Relaxed point defects in Li2SbIn3O8 (P4332)

Each is one defect in a periodic cell, named by the atoms that it adds and removes. Nearby atoms may have rearranged, and its site needn't be the most stable one. Unless it was free, the lattice is the bulk crystal's, which may come from another functional.

In in place of one O atom (In25Li16O63Sb8, charge +5), loosely relaxed in r2SCAN:
112
Lattice="8.9392 8.9392 0 8.9392 0 -8.9392 0 8.9392 -8.9392" pbc="T T T"
Li 9.965 9.983 -16.828
O 12.11 13.559 -15.82
Li 15.65 15.824 -15.578
In 11.509 11.52 -15.304
O 10.078 9.863 -14.671
O 13.547 11.014 -14.688
In 14.641 12.799 -14.74
Sb 10.039 7.81 -14.539
In 7.789 10.095 -14.488
O 8.058 7.943 -14.439
O 14.376 14.755 -14.164
In 12.083 14.633 -14.025
Li 8.972 4.549 -13.361
Li 4.514 8.971 -13.328
O 10.992 12.105 -13.262
Li 13.139 8.604 -13.173
O 10.08 7.976 -12.555
O 8.094 10.13 -12.384
In 10.223 10.177 -12.43
O 14.758 12.651 -12.441
O 7.711 5.761 -12.16
In 7.919 7.978 -12.179
In 12.802 12.056 -12.215
Sb 14.657 14.66 -12.151
O 5.713 7.714 -12.112
O 12.65 14.369 -12.066
O 12.371 9.957 -11.998
Li 6.779 11.228 -11.211
Li 15.818 11.238 -11.163
Li 11.23 6.666 -11.099
Li 11.267 15.626 -10.988
O 5.76 5.716 -10.159
O 10.329 10.195 -10.207
In 7.881 14.477 -10.187
In 10.091 3.386 -10.082
Sb 3.343 10.041 -10.062
O 12.357 12.001 -10.127
In 7.981 5.702 -9.956
In 14.486 7.692 -10
O 7.839 7.836 -10.043
O 14.317 9.914 -9.991
Sb 12.32 9.968 -10.007
O 10.035 14.387 -10.038
In 5.707 7.924 -9.892
O 12.284 7.978 -9.851
O 3.447 8.059 -9.93
O 5.326 10.084 -9.893
O 8.03 12.276 -9.907
In 10.253 12.312 -9.915
O 7.942 3.444 -9.813
O 10.132 5.492 -9.783
Li 4.702 13.144 -9.258
Li 4.555 4.517 -8.909
Li 8.978 8.963 -8.931
O 3.213 10.083 -8.007
O 12.344 10.078 -8.017
O 7.893 14.308 -7.967
Sb 7.88 12.312 -7.916
O 5.886 12.369 -7.905
In 10.047 14.577 -7.853
O 7.855 1.32 -7.808
O 9.864 3.212 -7.794
O 5.831 3.287 -7.814
Sb 7.81 3.347 -7.831
O 7.981 5.331 -7.793
O 3.243 5.671 -7.757
In 3.391 7.79 -7.781
O 14.39 7.844 -7.848
In 14.593 10.025 -7.835
O 9.871 12.332 -7.812
In 10.184 5.451 -7.655
O 5.495 8.099 -7.739
In 5.444 10.227 -7.689
O 7.668 10.324 -7.678
O 1.125 7.849 -7.631
In 12.314 7.977 -7.631
O 10.201 7.673 -7.549
Li 11.222 11.214 -6.662
Li 6.668 6.775 -6.649
O 7.777 12.35 -5.877
O 7.767 3.308 -5.836
O 5.67 1.178 -5.696
O 1.122 5.83 -5.654
In 5.535 3.326 -5.626
In 3.31 5.536 -5.608
O 3.095 7.766 -5.635
Sb 9.967 7.877 -5.559
O 7.976 8.026 -5.6
In 7.976 10.245 -5.566
O 3.41 3.412 -5.523
O 9.974 5.886 -5.505
O 12.005 7.773 -5.525
O 10.076 9.867 -5.541
O 5.504 5.539 -5.393
Li 8.623 4.7 -4.732
O 9.913 7.893 -3.565
O 7.841 10.032 -3.491
In 3.329 3.312 -3.397
O 5.54 3.543 -3.432
O 3.546 5.506 -3.397
Sb 5.549 5.545 -3.392
O 7.555 5.64 -3.397
In 7.694 7.877 -3.4
O 1.18 3.241 -3.262
O 5.545 7.552 -3.298
In 10.025 10.044 -3.293
O 3.286 1.123 -3.102
O 5.646 5.542 -1.386
O 7.669 7.661 -1.277
O 3.301 3.097 -1.164
O 1.314 1.117 -1.081
Li 8.78 8.687 -0.25

In in place of one O atom (In25Li16O63Sb8, charge +2, atomic moments summing to 0.8 μB), loosely relaxed in r2SCAN:
112
Lattice="8.9392 8.9392 0 8.9392 0 -8.9392 0 8.9392 -8.9392" pbc="T T T"
Li 12.483 12.438 -16.68
Li 15.611 15.606 -15.656
In 10.77 10.87 -15.268
O 12.353 12.331 -14.553
O 7.925 7.828 -14.456
Sb 10.006 7.754 -14.514
In 7.643 9.966 -14.479
In 14.562 12.267 -14.478
In 12.27 14.539 -14.49
O 14.436 14.448 -14.268
O 9.953 7.813 -12.434
O 7.889 9.925 -12.385
In 12.256 12.238 -12.291
O 14.435 12.477 -12.324
O 12.472 14.416 -12.319
Sb 14.482 14.49 -12.254
O 7.544 5.561 -12.208
O 5.575 7.556 -12.228
In 7.772 7.762 -12.246
In 10.004 9.974 -12.197
O 10.119 12.125 -12.245
O 12.211 10.057 -12.068
Li 11.162 6.693 -11.163
Li 15.617 11.138 -11.159
Li 6.677 11.185 -11.168
Li 11.136 15.631 -11.17
O 5.57 5.603 -10.255
In 10.015 3.372 -10.09
O 7.689 7.715 -10.106
In 14.547 7.834 -10.084
O 10.253 10.058 -10.068
O 12.206 12.02 -10.094
In 10.027 12.274 -10.072
In 7.857 14.547 -10.1
In 7.778 5.572 -10.019
In 5.552 7.802 -10.03
O 12.322 8.011 -10.022
O 3.348 8.075 -9.956
O 5.318 10.007 -9.956
Sb 12.266 10.02 -10.041
O 14.274 9.999 -10.024
Sb 3.325 10.067 -10.022
O 9.977 14.411 -10.006
O 9.93 5.491 -9.943
O 7.821 12.318 -9.855
O 7.855 3.349 -9.789
Li 8.921 17.819 -8.964
Li 8.927 8.922 -8.917
Li 13.364 13.366 -8.937
O 12.312 9.966 -8.049
O 3.345 10.11 -7.96
In 12.305 7.733 -7.85
O 5.464 7.876 -7.886
O 14.432 7.856 -7.93
Sb 7.779 12.291 -7.852
O 9.781 12.32 -7.879
O 7.816 14.288 -7.904
In 10.048 14.49 -7.853
O 5.788 3.259 -7.765
Sb 7.777 3.303 -7.797
O 9.841 3.358 -7.822
O 7.837 5.301 -7.831
In 10.015 5.596 -7.814
In 3.339 7.749 -7.805
In 5.597 9.988 -7.768
In 14.479 10 -7.812
O 7.743 10.29 -7.79
O 5.721 12.25 -7.774
O 7.775 1.291 -7.736
O 12.193 5.523 -7.724
O 3.244 5.615 -7.738
O 1.138 7.738 -7.643
O 10.105 7.751 -7.601
Li 6.679 6.675 -6.679
Li 11.151 11.146 -6.712
O 7.766 3.224 -5.794
O 7.772 12.25 -5.843
O 5.559 1.168 -5.662
O 12.062 7.767 -5.657
In 5.519 3.315 -5.589
In 3.326 5.541 -5.599
O 1.124 5.785 -5.623
O 10.096 5.808 -5.617
O 3.138 7.748 -5.636
Sb 10.054 7.83 -5.592
O 8.053 7.876 -5.576
O 5.667 10.135 -5.643
In 7.83 10.064 -5.577
O 3.394 3.413 -5.488
O 10.03 9.829 -5.543
O 5.53 5.521 -5.394
Li 8.886 4.469 -4.462
Li 4.477 8.865 -4.459
Li 13.344 8.916 -4.457
Li 8.924 13.394 -4.475
O 10.022 7.863 -3.588
O 5.544 3.578 -3.395
O 3.59 5.538 -3.385
Sb 5.601 5.595 -3.404
O 7.604 5.624 -3.35
O 5.642 7.596 -3.357
In 7.826 7.842 -3.368
O 7.909 9.989 -3.438
In 10.047 10.068 -3.351
O 1.206 3.275 -3.263
In 3.34 3.367 -3.343
O 3.313 1.196 -3.073
O 5.668 5.666 -1.407
O 7.748 7.746 -1.229
O 1.332 1.179 -1.137
O 3.302 3.152 -1.029
Li 4.729 4.52 -0.316

In in place of one O atom (In25Li16O63Sb8, charge +4, atomic moments summing to 0.7 μB), loosely relaxed in r2SCAN:
112
Lattice="8.9392 8.9392 0 8.9392 0 -8.9392 0 8.9392 -8.9392" pbc="T T T"
Li 9.999 9.93 -16.891
Li 15.687 15.675 -15.696
In 11.421 11.451 -15.364
Sb 10.078 7.823 -14.521
O 8.093 7.95 -14.47
O 10.1 9.931 -14.548
In 14.75 12.431 -14.496
In 7.783 10.099 -14.448
In 12.308 14.761 -14.393
O 14.454 14.524 -14.257
Li 13.405 8.909 -13.328
O 10.048 7.924 -12.535
O 14.507 12.564 -12.353
O 7.972 10.025 -12.341
In 10.098 10.087 -12.25
O 10.31 12.24 -12.318
O 12.548 14.466 -12.3
O 7.622 5.658 -12.214
O 5.648 7.64 -12.219
In 7.861 7.881 -12.238
Sb 14.577 14.595 -12.226
In 12.414 12.322 -12.058
O 12.3 10.155 -12.017
Li 11.212 6.717 -11.168
Li 6.699 11.228 -11.163
Li 15.658 11.123 -11.119
Li 11.101 15.706 -11.141
O 5.643 5.663 -10.241
In 10.089 3.439 -10.087
O 7.758 7.772 -10.106
In 14.476 7.788 -10.075
Sb 3.343 10.092 -10.056
O 10.296 10.142 -10.088
In 10.07 12.334 -10.073
In 7.789 14.501 -10.091
In 7.864 5.639 -10.003
In 5.626 7.876 -9.998
O 12.29 8.046 -9.977
O 14.3 9.994 -9.991
Sb 12.294 10.052 -9.978
O 12.265 12.075 -9.974
O 9.953 14.463 -10.018
O 10.01 5.543 -9.897
O 3.396 8.108 -9.927
O 5.328 10.063 -9.95
O 7.939 3.406 -9.775
O 7.886 12.309 -9.837
Li 4.536 13.423 -8.973
Li 4.479 4.469 -8.862
Li 8.96 8.974 -8.905
O 12.357 10.005 -7.999
O 14.448 7.866 -7.91
O 5.524 7.988 -7.853
O 3.301 10.114 -7.944
O 9.863 12.374 -7.88
O 7.871 14.316 -7.888
In 10.069 14.575 -7.879
O 7.894 1.332 -7.769
O 5.843 3.273 -7.777
O 9.923 3.332 -7.769
Sb 7.818 3.354 -7.791
O 7.913 5.341 -7.818
In 10.074 5.631 -7.771
In 3.421 7.792 -7.777
In 12.318 7.812 -7.792
In 14.555 10.004 -7.793
In 5.609 10.115 -7.787
Sb 7.884 12.31 -7.831
O 3.259 5.689 -7.742
O 7.773 10.312 -7.738
O 5.844 12.317 -7.722
O 12.226 5.569 -7.558
O 10.126 7.792 -7.565
O 1.162 7.903 -7.601
Li 6.701 6.713 -6.651
Li 11.173 11.189 -6.692
O 7.81 3.313 -5.802
O 7.893 12.28 -5.806
O 5.678 1.199 -5.664
O 1.151 5.85 -5.666
In 5.547 3.341 -5.597
In 3.33 5.554 -5.601
O 10.141 5.861 -5.566
O 3.127 7.815 -5.623
O 8.028 7.902 -5.571
Sb 10.034 7.9 -5.566
O 12.057 7.905 -5.597
O 5.548 10.326 -5.636
O 3.413 3.423 -5.519
O 9.987 9.879 -5.507
In 7.796 10.086 -5.549
O 5.516 5.542 -5.381
Li 0.065 4.495 -4.473
Li 8.896 4.553 -4.46
Li 4.452 0.08 -4.447
O 9.975 7.888 -3.562
In 3.329 3.344 -3.387
O 5.529 3.562 -3.413
O 3.547 5.529 -3.401
Sb 5.553 5.569 -3.374
In 7.771 7.808 -3.38
O 7.848 9.971 -3.419
O 1.187 3.274 -3.252
O 7.561 5.604 -3.332
O 5.59 7.577 -3.339
In 9.986 10.084 -3.307
O 3.26 1.164 -3.089
O 5.586 5.608 -1.365
O 7.659 7.683 -1.259
O 3.303 3.141 -1.124
O 1.323 1.18 -1.039
Li 8.633 8.767 -0.18

In in place of one Li atom (In25Li15O64Sb8, charge +2), loosely relaxed in r2SCAN:
112
Lattice="8.9392 8.9392 0 8.9392 0 -8.9392 0 8.9392 -8.9392" pbc="T T T"
In 8.948 8.947 -17.868
Li 11.205 11.198 -15.62
Li 15.627 15.601 -15.615
Sb 10.052 7.822 -14.485
O 8.054 7.878 -14.514
O 10 9.821 -14.501
In 7.786 10.065 -14.459
In 14.513 12.282 -14.527
In 12.292 14.512 -14.535
O 12.372 12.371 -14.447
O 14.479 14.49 -14.296
Li 13.399 8.954 -13.396
Li 17.85 13.415 -13.419
Li 13.398 17.848 -13.401
O 10.007 7.862 -12.505
In 7.815 7.833 -12.265
O 7.902 9.975 -12.349
In 10.044 10.08 -12.282
In 12.283 12.291 -12.306
O 14.491 12.521 -12.34
O 12.522 14.478 -12.327
Sb 14.526 14.525 -12.292
O 7.597 5.627 -12.246
O 5.631 7.596 -12.25
O 10.135 12.219 -12.216
O 12.251 10.1 -12.062
Li 11.171 6.729 -11.166
Li 15.598 11.199 -11.194
Li 11.205 15.628 -11.215
Li 6.712 11.169 -11.148
O 5.627 5.631 -10.282
In 10.065 3.418 -10.092
In 7.834 5.612 -10.063
O 7.746 7.746 -10.132
In 14.48 7.814 -10.058
Sb 3.392 10.051 -10.053
O 10.278 10.098 -10.105
Sb 12.275 10.059 -10.057
O 12.245 12.065 -10.09
In 10.06 12.303 -10.077
In 7.821 14.479 -10.064
O 9.976 5.53 -9.978
In 5.612 7.814 -10.044
O 12.307 8.05 -10.01
O 3.365 8.053 -9.999
O 5.372 10.005 -10.016
O 14.294 9.999 -10.01
O 9.959 14.47 -9.967
O 7.879 3.365 -9.823
O 7.87 12.306 -9.83
Li 13.416 13.399 -8.97
Li 8.948 8.947 -8.931
Li 4.482 13.401 -8.924
O 3.377 9.999 -8.055
O 12.317 10.017 -8.049
O 9.822 3.376 -7.878
O 7.863 5.373 -7.871
O 5.53 7.9 -7.902
O 14.471 7.911 -7.921
O 9.831 12.315 -7.863
O 7.872 14.293 -7.879
O 7.783 1.308 -7.802
O 5.835 3.294 -7.78
Sb 7.824 3.392 -7.826
In 10.082 5.596 -7.835
In 3.42 7.785 -7.812
In 12.304 7.803 -7.819
In 5.598 10.042 -7.798
In 14.466 10.052 -7.794
O 7.774 10.276 -7.78
O 5.817 12.251 -7.778
Sb 7.822 12.273 -7.819
In 10.086 14.464 -7.825
O 3.27 5.666 -7.732
O 12.221 5.663 -7.744
O 1.138 7.783 -7.63
O 10.099 7.773 -7.601
Li 6.73 6.71 -6.707
Li 11.154 11.153 -6.723
O 7.791 3.284 -5.836
O 7.789 12.244 -5.813
O 5.667 1.204 -5.669
O 3.102 7.79 -5.653
O 5.662 10.132 -5.658
In 5.571 3.351 -5.588
In 3.351 5.571 -5.586
O 1.159 5.834 -5.644
O 10.102 5.815 -5.627
Sb 10.06 7.821 -5.604
O 12.065 7.788 -5.633
O 8.05 7.869 -5.573
O 10.016 9.83 -5.562
In 7.802 10.058 -5.576
O 3.431 3.43 -5.507
O 5.544 5.558 -5.356
Li 8.956 4.481 -4.479
O 10 7.87 -3.585
In 3.352 3.35 -3.367
O 5.559 3.582 -3.395
O 3.583 5.544 -3.38
Sb 5.587 5.586 -3.352
In 7.815 7.819 -3.399
O 7.911 9.957 -3.409
In 10.052 10.083 -3.412
O 1.206 3.267 -3.271
O 7.598 5.639 -3.291
O 5.648 7.597 -3.299
O 3.293 1.156 -3.103
O 5.64 5.647 -1.341
O 1.309 1.136 -1.154
O 7.762 7.762 -1.177
O 3.284 3.101 -1.147

In in place of one Li atom (In25Li15O64Sb8, charge +1, atomic moments summing to 0.7 μB), loosely relaxed in r2SCAN:
112
Lattice="8.9392 8.9392 0 8.9392 0 -8.9392 0 8.9392 -8.9392" pbc="T T T"
Li 11.201 11.195 -15.623
Li 15.63 15.608 -15.616
Sb 10.061 7.816 -14.481
O 8.056 7.877 -14.496
O 10.007 9.822 -14.487
In 7.788 10.07 -14.463
In 14.513 12.28 -14.526
In 12.293 14.512 -14.538
O 12.371 12.37 -14.447
O 14.481 14.49 -14.296
Li 13.401 8.955 -13.394
Li 17.849 13.412 -13.417
Li 13.399 17.847 -13.404
O 10.009 7.861 -12.495
O 5.63 7.596 -12.252
In 7.815 7.835 -12.266
O 7.9 9.979 -12.345
In 10.043 10.081 -12.283
In 12.281 12.291 -12.306
O 14.491 12.521 -12.339
O 12.522 14.479 -12.328
Sb 14.528 14.527 -12.29
O 7.597 5.625 -12.247
O 10.135 12.221 -12.217
O 12.252 10.102 -12.063
Li 11.173 6.725 -11.168
Li 6.711 11.171 -11.153
Li 15.606 11.199 -11.19
Li 11.204 15.631 -11.209
O 5.626 5.63 -10.282
In 10.07 3.414 -10.09
In 7.836 5.611 -10.063
O 7.747 7.746 -10.131
In 14.479 7.808 -10.061
Sb 3.396 10.06 -10.061
O 10.279 10.1 -10.104
Sb 12.279 10.059 -10.056
O 12.244 12.066 -10.092
In 10.059 12.305 -10.075
In 7.817 14.479 -10.069
O 9.979 5.533 -9.98
In 5.612 7.814 -10.042
O 12.302 8.049 -10.012
O 3.383 8.054 -10
O 5.383 10.007 -10.016
O 14.29 10 -10.012
O 9.962 14.46 -9.97
O 7.877 3.382 -9.821
O 7.869 12.3 -9.831
Li 13.413 13.4 -8.969
Li 8.948 8.947 -8.931
Li 4.484 13.401 -8.922
O 3.391 10.005 -8.054
O 12.317 10.019 -8.048
O 9.824 3.39 -7.872
O 7.862 5.383 -7.87
O 5.534 7.898 -7.899
O 14.46 7.908 -7.918
O 9.832 12.316 -7.86
O 7.868 14.291 -7.878
O 7.767 1.334 -7.778
O 5.82 3.308 -7.778
Sb 7.817 3.396 -7.817
In 10.083 5.594 -7.836
In 3.415 7.788 -7.807
In 12.306 7.804 -7.82
In 5.596 10.041 -7.797
In 14.476 10.052 -7.794
O 7.775 10.277 -7.778
O 5.816 12.251 -7.776
Sb 7.823 12.278 -7.82
In 10.085 14.475 -7.825
O 3.276 5.661 -7.736
O 12.224 5.661 -7.744
O 1.161 7.766 -7.603
O 10.101 7.774 -7.6
Li 6.726 6.71 -6.705
Li 11.153 11.152 -6.725
O 7.786 3.301 -5.82
O 7.787 12.243 -5.812
O 5.661 1.2 -5.663
O 5.662 10.133 -5.656
In 5.567 3.346 -5.588
In 3.351 5.566 -5.591
O 1.161 5.819 -5.629
O 10.105 5.814 -5.626
O 3.119 7.784 -5.637
Sb 10.06 7.822 -5.599
O 12.067 7.786 -5.634
O 8.049 7.867 -5.577
O 10.019 9.83 -5.561
In 7.804 10.057 -5.573
O 3.426 3.426 -5.513
O 5.54 5.553 -5.364
Li 8.958 4.483 -4.477
O 10.001 7.866 -3.587
In 3.347 3.349 -3.372
O 5.554 3.574 -3.4
O 3.576 5.54 -3.386
Sb 5.58 5.578 -3.359
In 7.809 7.816 -3.398
O 7.908 9.96 -3.418
In 10.053 10.083 -3.402
O 1.202 3.274 -3.278
O 7.591 5.625 -3.305
O 5.634 7.59 -3.312
O 3.309 1.159 -3.119
O 5.626 5.633 -1.349
O 1.334 1.159 -1.171
O 3.302 3.118 -1.153
O 7.727 7.727 -1.211
In 8.938 8.937 0

In in place of one Sb atom (In25Li16O64Sb7, charge -2), loosely relaxed in r2SCAN:
112
Lattice="8.9392 8.9392 0 8.9392 0 -8.9392 0 8.9392 -8.9392" pbc="T T T"
Li 8.952 8.95 -17.87
Li 13.407 13.396 -17.844
Li 11.175 11.172 -15.644
Li 15.595 15.574 -15.603
Sb 10.055 7.826 -14.53
O 8.059 7.871 -14.517
O 10.023 9.829 -14.493
In 7.806 10.044 -14.504
O 12.331 12.327 -14.491
In 14.503 12.306 -14.512
In 12.311 14.499 -14.511
O 14.448 14.456 -14.476
Li 8.899 4.536 -13.36
Li 13.399 8.975 -13.413
Li 8.979 13.406 -13.423
Li 4.522 8.897 -13.342
O 10.029 7.872 -12.533
O 7.92 9.984 -12.375
O 14.458 12.342 -12.376
O 12.346 14.442 -12.362
In 7.8 7.807 -12.268
In 10.048 10.065 -12.291
In 12.309 12.305 -12.319
In 14.528 14.524 -12.292
O 7.771 5.657 -12.214
O 5.666 7.768 -12.221
O 10.131 12.193 -12.212
O 12.242 10.079 -12.053
Li 11.139 6.716 -11.173
Li 6.709 11.134 -11.162
Li 15.576 11.215 -11.226
Li 11.22 15.59 -11.243
In 10.045 3.375 -10.074
In 7.811 5.611 -10.079
O 5.66 5.663 -10.11
In 5.613 7.798 -10.07
O 7.785 7.783 -10.096
Sb 3.352 10.052 -10.053
O 10.284 10.091 -10.091
Sb 12.287 10.056 -10.055
O 12.245 12.052 -10.07
In 10.074 12.31 -10.084
In 7.836 14.532 -10.056
O 9.988 5.504 -9.963
In 14.534 7.824 -10.045
O 12.327 8.044 -10.005
O 3.366 8.056 -10.008
O 5.349 10.027 -10.007
O 14.295 10 -10.016
O 9.971 14.452 -9.977
O 7.873 3.363 -9.822
O 7.879 12.324 -9.836
Li 4.539 4.52 -8.982
Li 8.942 8.937 -8.941
O 3.388 10.022 -8.05
O 12.341 10.012 -8.043
O 9.833 3.384 -7.857
O 7.876 5.347 -7.851
O 5.505 7.916 -7.894
O 14.455 7.902 -7.911
O 9.839 12.339 -7.868
O 7.867 14.292 -7.88
O 7.776 1.337 -7.78
O 5.821 3.308 -7.768
Sb 7.83 3.35 -7.827
In 10.069 5.585 -7.834
O 12.197 5.668 -7.75
In 3.376 7.804 -7.835
In 12.314 7.797 -7.81
In 5.589 10.045 -7.814
In 14.528 10.041 -7.811
O 7.791 10.28 -7.788
O 5.83 12.239 -7.799
Sb 7.828 12.282 -7.822
In 10.072 14.526 -7.837
O 3.273 5.661 -7.735
O 1.161 7.774 -7.603
O 10.094 7.786 -7.596
Li 6.718 6.706 -6.744
Li 11.163 11.16 -6.718
O 7.789 3.298 -5.813
O 7.812 12.241 -5.826
O 5.662 1.204 -5.67
O 5.67 10.127 -5.685
In 5.58 3.34 -5.591
In 3.351 5.578 -5.599
O 1.174 5.817 -5.631
O 10.085 5.826 -5.64
O 3.129 7.786 -5.64
Sb 10.059 7.825 -5.594
O 12.055 7.807 -5.637
O 8.047 7.876 -5.555
In 7.799 10.07 -5.569
O 3.436 3.434 -5.506
O 10.014 9.836 -5.542
O 5.541 5.552 -5.36
O 10.004 7.862 -3.585
In 3.342 3.349 -3.362
O 5.553 3.58 -3.4
O 3.582 5.54 -3.388
Sb 5.587 5.584 -3.355
O 7.904 9.969 -3.427
In 10.043 10.068 -3.354
O 1.206 3.269 -3.278
O 7.593 5.621 -3.308
O 5.635 7.59 -3.318
In 7.827 7.834 -3.348
O 3.31 1.17 -3.122
O 5.623 5.633 -1.349
O 1.34 1.159 -1.167
O 3.3 3.126 -1.154
O 7.739 7.737 -1.203

In in place of one Sb atom (In25Li16O64Sb7, charge -1, atomic moments summing to 0.9 μB), loosely relaxed in r2SCAN:
112
Lattice="8.9392 8.9392 0 8.9392 0 -8.9392 0 8.9392 -8.9392" pbc="T T T"
Li 8.95 8.949 -17.874
Li 13.409 13.399 -17.863
Li 11.176 11.173 -15.645
Li 15.6 15.584 -15.619
Sb 10.058 7.822 -14.534
O 8.058 7.869 -14.498
O 10.022 9.827 -14.482
In 7.807 10.045 -14.512
O 12.343 12.338 -14.473
In 14.506 12.308 -14.537
In 12.301 14.504 -14.528
O 14.447 14.465 -14.451
Li 8.918 4.519 -13.371
Li 4.504 8.917 -13.362
Li 13.404 8.956 -13.412
O 10.026 7.866 -12.525
O 7.916 9.978 -12.366
O 14.47 12.362 -12.37
O 12.362 14.443 -12.352
In 7.825 7.81 -12.27
In 10.054 10.059 -12.292
In 12.298 12.291 -12.318
In 14.527 14.526 -12.291
O 7.75 5.647 -12.218
O 5.666 7.753 -12.235
O 10.131 12.196 -12.221
O 12.249 10.089 -12.062
Li 11.157 6.708 -11.171
Li 6.7 11.154 -11.159
Li 15.597 11.196 -11.21
Li 11.2 15.606 -11.227
In 10.048 3.373 -10.072
In 7.813 5.606 -10.058
O 5.652 5.665 -10.131
In 5.612 7.808 -10.051
O 7.774 7.773 -10.113
Sb 3.351 10.054 -10.056
O 10.286 10.093 -10.103
Sb 12.291 10.055 -10.052
O 12.245 12.055 -10.09
In 10.071 12.309 -10.076
In 7.836 14.534 -10.057
O 9.98 5.51 -9.969
In 14.537 7.823 -10.045
O 12.325 8.048 -10.009
O 3.381 8.054 -10.011
O 5.356 10.017 -10.013
O 14.296 10.004 -10.02
O 9.976 14.447 -9.981
O 7.871 3.374 -9.822
O 7.88 12.321 -9.837
Li 4.53 4.513 -8.966
Li 8.942 8.938 -8.941
O 3.395 10.02 -8.051
O 12.338 10.016 -8.046
O 9.831 3.389 -7.856
O 5.512 7.915 -7.887
O 14.45 7.902 -7.909
O 9.837 12.335 -7.865
O 7.866 14.291 -7.878
O 7.778 1.338 -7.782
O 5.82 3.309 -7.769
Sb 7.827 3.348 -7.823
O 7.87 5.35 -7.85
In 10.067 5.585 -7.834
O 12.199 5.663 -7.753
In 3.374 7.805 -7.832
In 12.31 7.798 -7.814
In 5.589 10.049 -7.814
In 14.528 10.041 -7.811
O 7.784 10.281 -7.788
O 5.824 12.244 -7.801
Sb 7.828 12.285 -7.826
In 10.071 14.525 -7.838
O 3.272 5.665 -7.737
O 1.158 7.776 -7.601
O 10.094 7.782 -7.596
Li 6.719 6.701 -6.723
Li 11.164 11.162 -6.714
O 7.791 3.295 -5.811
O 7.799 12.243 -5.825
O 5.667 1.199 -5.667
O 5.664 10.138 -5.677
In 5.579 3.339 -5.589
In 3.353 5.576 -5.6
O 1.17 5.817 -5.628
O 10.091 5.821 -5.635
O 3.127 7.788 -5.639
Sb 10.057 7.825 -5.592
O 12.057 7.796 -5.636
O 8.047 7.875 -5.556
In 7.803 10.066 -5.57
O 3.435 3.432 -5.507
O 10.017 9.834 -5.543
O 5.541 5.55 -5.36
Li 8.957 4.477 -4.49
O 10.008 7.861 -3.585
In 3.341 3.349 -3.363
O 5.553 3.578 -3.4
O 3.581 5.54 -3.39
Sb 5.586 5.584 -3.355
O 7.902 9.973 -3.43
In 10.044 10.068 -3.354
O 1.202 3.27 -3.275
O 7.593 5.622 -3.307
O 5.635 7.591 -3.317
In 7.826 7.834 -3.346
O 3.314 1.166 -3.123
O 5.625 5.633 -1.349
O 1.343 1.157 -1.165
O 3.301 3.124 -1.152
O 7.742 7.739 -1.201
